Relaxed structures: R-3m BaTiF6(10-10) on Fm-3m SnTe(100)

2 cells of BaTiF6(10-10) on 5 of SnTe(100), with [1-21-3] along [01-3]; the film is strained by −1.3% and −3.5% in the plane and +2.8% along its normal. The learned potential PET-MAD placed the film on the substrate, for up to three pairs of terminations. DFT then relaxed up to 6 Å on each side of the interface, with the rest of the substrate held and the rest of the film rigid, and the same atoms of each slab alone.

The interface (18 Ba, 108 F, 35 Sn, 35 Te and 18 Ti atoms), relaxed in r2SCAN+rVV10:
214
Lattice="4.4811 8.9622 0 -8.9622 4.4811 0 0 0 56" pbc="T T F"
Te -2.251 2.232 7.082
Te -6.732 6.713 7.082
Te -2.25 6.714 7.082
Te 2.231 6.714 7.082
Te -2.251 11.195 7.082
Sn 0 0.02 7.186
Sn -4.481 4.501 7.186
Sn 0 4.501 7.186
Sn -4.481 8.982 7.186
Sn 0 8.982 7.186
Sn -2.249 2.244 10.104
Sn -6.73 6.725 10.104
Sn -2.249 6.725 10.104
Sn 2.232 6.725 10.104
Sn -2.249 11.206 10.104
Te -4.497 4.472 10.169
Te -0.016 4.472 10.169
Te -4.497 8.953 10.169
Te -0.016 8.953 10.169
Te 4.465 8.953 10.169
Sn 0 0 13.403
Te -2.24 2.24 13.403
Sn -4.481 4.481 13.403
Sn 0 4.481 13.403
Te -6.722 6.722 13.403
Te -2.24 6.722 13.403
Te 2.24 6.722 13.403
Sn -4.481 8.962 13.403
Sn 0 8.962 13.403
Te -2.24 11.203 13.403
Te 0 0 16.572
Sn -2.24 2.24 16.572
Te -4.481 4.481 16.572
Te 0 4.481 16.572
Sn -6.722 6.722 16.572
Sn -2.24 6.722 16.572
Sn 2.24 6.722 16.572
Te -4.481 8.962 16.572
Te 0 8.962 16.572
Sn -2.24 11.203 16.572
Sn 0 0 19.741
Te -2.24 2.24 19.741
Sn -4.481 4.481 19.741
Sn 0 4.481 19.741
Te -6.722 6.722 19.741
Te -2.24 6.722 19.741
Te 2.24 6.722 19.741
Sn -4.481 8.962 19.741
Sn 0 8.962 19.741
Te -2.24 11.203 19.741
Sn -2.257 2.25 23.016
Te -4.521 4.476 22.973
Te -0.039 4.467 22.959
Sn -2.239 6.712 23.012
Te -4.516 8.948 22.973
Te -0.044 8.941 22.956
Te 4.436 8.955 22.966
Sn -2.247 11.21 23.007
Sn -6.709 6.735 23.063
Sn 2.228 6.712 23.082
Sn -8.89 4.54 25.93
Sn 0.048 9.004 25.949
Te -2.317 2.205 26
Sn -4.396 4.481 25.989
Sn 0.084 4.503 25.993
Sn -4.377 9.025 25.993
Te -2.279 11.22 25.974
Te -6.746 6.702 26.11
Te -2.282 6.684 26.106
Te 2.183 6.709 26.113
F -0.372 2.263 28.523
F -2.744 9.101 28.495
F 0.034 4.919 28.999
F -2.37 4.215 29.057
F -4.65 10.973 29.146
F -2.289 11.789 29.272
Ti -0.845 3.52 29.816
Ti -3.125 10.273 29.893
Ba -1.981 6.872 29.986
Ba -8.694 4.632 30.098
F -1.78 2.056 30.624
F -4.011 8.748 30.646
F -1.501 9.579 30.643
F 0.728 2.866 30.704
F -4.53 3.425 30.698
F 2.138 5.646 30.714
F -6.473 5.262 31.246
F -4.086 6.043 31.229
F 0.218 7.487 31.217
F -1.164 4.599 31.319
F 2.606 8.279 31.258
F -3.481 11.208 31.481
Ti -4.92 4.569 32.06
Ti 1.754 6.8 32.071
Ba -6.08 7.955 32.175
Ba 0.638 10.196 32.162
F -8.663 4.625 32.813
F -1.953 6.873 32.806
F -5.82 3.171 32.9
F -3.366 3.962 32.892
F 0.861 5.412 32.923
F -5.667 10.678 32.925
F -1.641 1.853 33.504
F -5.278 5.694 33.525
F 1.389 7.94 33.522
F -3.886 8.583 33.516
F 0.757 2.695 33.563
F -1.484 9.417 33.553
Ti -0.088 1.205 34.314
Ba -1.223 4.559 34.293
Ti -2.328 7.926 34.307
Ba -3.463 11.275 34.29
F -6.03 7.989 34.986
F 0.692 10.229 34.986
F -7.47 5.091 35.084
F -3.123 6.414 35.069
F -0.748 7.331 35.084
F 3.598 8.655 35.069
F -5.776 2.908 35.693
F -3.401 3.823 35.706
F 0.945 5.148 35.693
F -5.642 10.545 35.706
F -0.491 2.248 35.789
F -2.731 8.97 35.789
Ti -4.195 2.318 36.477
Ba -5.316 5.677 36.48
Ba 1.406 7.917 36.48
Ti -6.436 9.04 36.477
F -1.175 4.628 37.166
F -7.231 7.535 37.249
F -0.509 9.775 37.249
F -3.416 11.35 37.166
F -2.615 1.73 37.263
F -4.856 8.451 37.263
F -7.509 4.943 37.885
F -3.162 6.269 37.872
F -0.787 7.184 37.885
F 3.559 8.509 37.872
F -4.598 3.369 37.968
F 2.123 5.609 37.968
Ba -0.461 2.316 38.659
Ti -1.581 5.679 38.656
Ba -2.702 9.037 38.659
Ti -3.822 12.401 38.656
F -5.283 5.748 39.345
F 1.439 7.989 39.345
F -2.377 4.174 39.428
F -0.001 5.091 39.442
F -4.617 10.896 39.428
F -2.242 11.812 39.442
F -2.654 1.583 40.064
F -8.706 4.489 40.147
F -1.984 6.729 40.147
F -7.27 7.389 40.051
F -4.895 8.304 40.064
F -0.548 9.629 40.051
Ba -4.569 3.436 40.838
Ba 2.152 5.676 40.838
Ti -5.689 6.799 40.835
Ti 1.033 9.04 40.835
F -0.428 2.388 41.524
F -2.669 9.109 41.524
F -6.484 5.294 41.607
F -4.109 6.211 41.621
F 0.237 7.535 41.607
F 2.613 8.451 41.621
F -2.416 4.028 42.231
F -0.04 4.943 42.243
F -4.656 10.75 42.231
F -2.281 11.665 42.243
F -6.092 7.85 42.326
F 0.63 10.09 42.326
Ti -0.836 3.434 43.001
Ti -3.077 10.155 43.001
Ba -8.665 4.568 43.07
Ba -1.944 6.809 43.07
F -1.685 1.957 43.769
F 0.715 2.795 43.815
F -4.57 3.402 43.789
F 2.152 5.643 43.789
F -3.925 8.678 43.769
F -1.526 9.516 43.815
F -6.477 5.15 44.401
F -4.041 5.938 44.408
F 0.245 7.39 44.401
F 2.68 8.178 44.408
F -1.216 4.496 44.496
F -3.456 11.217 44.496
Ti -4.933 4.535 45.242
Ti 1.788 6.776 45.242
Ba -6.039 7.864 45.206
Ba 0.683 10.105 45.206
F -8.676 4.607 45.964
F -1.954 6.848 45.964
F -5.777 3.065 46.062
F -3.392 3.85 46.076
F 0.944 5.306 46.062
F -5.632 10.572 46.076
F -5.311 5.664 46.612
F 1.411 7.905 46.612
F -1.663 1.758 46.718
F 0.847 2.605 46.741
F -3.904 8.48 46.718
F -1.393 9.326 46.741
Ba -1.188 4.488 47.26
Ba -3.429 11.209 47.26
Ti -0.05 1.102 47.561
Ti -2.291 7.823 47.561
F -7.467 4.885 48.247
F -3.107 6.329 48.236
F -0.746 7.126 48.247
F 3.615 8.57 48.236
F -0.479 2.322 48.882
F -2.72 9.044 48.882

The strained slab of R-3m BaTiF6(10-10) alone (18 Ba, 108 F and 18 Ti atoms), relaxed in r2SCAN+rVV10:
144
Lattice="4.4811 8.9622 0 -8.9622 4.4811 0 0 0 33.6" pbc="T T F"
F -0.471 2.344 6.594
F -2.717 9.068 6.602
F -2.441 4.265 7.237
F -4.683 10.991 7.246
F -0.073 5.057 7.274
F -2.314 11.78 7.279
Ti -0.898 3.553 7.925
Ti -3.14 10.277 7.934
Ba -8.723 4.649 8.209
Ba -2.002 6.888 8.212
F -1.796 2.046 8.735
F -4.038 8.772 8.744
F 0.711 2.89 8.768
F -1.532 9.613 8.775
F -4.58 3.459 8.859
F 2.134 5.696 8.857
F -6.517 5.284 9.391
F -4.131 6.073 9.417
F 0.207 7.529 9.389
F 2.597 8.309 9.416
F -1.245 4.525 9.521
F -3.484 11.248 9.53
Ti -4.974 4.592 10.226
Ti 1.748 6.832 10.224
Ba -6.111 7.982 10.282
Ba 0.614 10.223 10.281
F -8.688 4.639 10.962
F 0.842 5.432 11.049
F -1.965 6.878 10.963
F -5.874 3.189 11.05
F -3.434 3.976 11.073
F -5.677 10.693 11.073
F -1.664 1.862 11.653
F 0.737 2.7 11.701
F -5.342 5.719 11.684
F 1.381 7.958 11.683
F -3.904 8.584 11.653
F -1.504 9.421 11.699
Ba -1.247 4.565 12.413
Ba -3.488 11.286 12.411
Ti -0.112 1.218 12.461
Ti -2.352 7.94 12.46
F -6.055 8.004 13.134
F 0.666 10.245 13.134
F -7.495 5.106 13.232
F -3.149 6.43 13.217
F -0.773 7.346 13.232
F 3.573 8.67 13.217
F -5.802 2.923 13.841
F 0.92 5.164 13.841
F -0.516 2.264 13.937
F -3.427 3.838 13.853
F -2.756 8.985 13.937
F -5.667 10.56 13.853
Ti -4.22 2.333 14.625
Ba -5.341 5.692 14.627
Ba 1.38 7.932 14.627
Ti -6.461 9.055 14.625
F -1.201 4.643 15.313
F -3.441 11.365 15.313
F -2.641 1.745 15.411
F -7.256 7.55 15.396
F -4.881 8.467 15.411
F -0.535 9.79 15.396
F -7.534 4.959 16.032
F -3.188 6.284 16.02
F -0.813 7.199 16.032
F 3.534 8.524 16.02
F -4.623 3.384 16.116
F 2.098 5.624 16.116
Ba -0.487 2.331 16.806
Ti -1.606 5.694 16.804
Ba -2.727 9.053 16.806
Ti -3.847 12.416 16.804
F -5.308 5.763 17.492
F 1.413 8.004 17.492
F -2.402 4.189 17.575
F -0.027 5.106 17.59
F -4.643 10.911 17.575
F -2.267 11.828 17.59
F -2.68 1.598 18.212
F -7.295 7.404 18.199
F -4.92 8.319 18.212
F -0.574 9.645 18.199
F -8.731 4.504 18.295
F -2.01 6.745 18.295
Ba -4.595 3.451 18.985
Ba 2.127 5.692 18.985
Ti -5.714 6.814 18.983
Ti 1.008 9.055 18.983
F -0.454 2.403 19.671
F -2.694 9.124 19.671
F -6.51 5.309 19.754
F -4.134 6.226 19.769
F 0.212 7.55 19.754
F 2.587 8.467 19.769
F -2.441 4.043 20.378
F -0.066 4.959 20.391
F -4.682 10.765 20.378
F -2.306 11.68 20.391
F -6.117 7.865 20.474
F 0.604 10.105 20.474
Ti -0.861 3.449 21.149
Ti -3.102 10.171 21.149
Ba -8.691 4.584 21.217
Ba -1.969 6.824 21.217
F -1.71 1.972 21.917
F -4.595 3.418 21.937
F 2.126 5.658 21.937
F -3.951 8.694 21.917
F 0.689 2.81 21.962
F -1.551 9.531 21.962
F -6.502 5.165 22.548
F 0.219 7.405 22.548
F -1.241 4.511 22.644
F -4.067 5.953 22.556
F 2.655 8.193 22.556
F -3.482 11.233 22.644
Ti -4.959 4.55 23.39
Ti 1.763 6.791 23.39
Ba -6.064 7.879 23.354
Ba 0.657 10.12 23.354
F -8.701 4.623 24.111
F -1.979 6.863 24.111
F -5.803 3.08 24.21
F -3.417 3.865 24.223
F 0.919 5.321 24.21
F -5.658 10.587 24.223
F -5.336 5.68 24.759
F 1.385 7.92 24.759
F -1.688 1.774 24.865
F 0.822 2.62 24.888
F -3.929 8.495 24.865
F -1.419 9.342 24.888
Ba -1.214 4.503 25.407
Ba -3.454 11.224 25.407
Ti -0.076 1.117 25.708
Ti -2.316 7.839 25.708
F -7.493 4.901 26.394
F -3.132 6.345 26.383
F -0.771 7.141 26.394
F 3.59 8.585 26.383
F -0.505 2.338 27.029
F -2.745 9.059 27.029
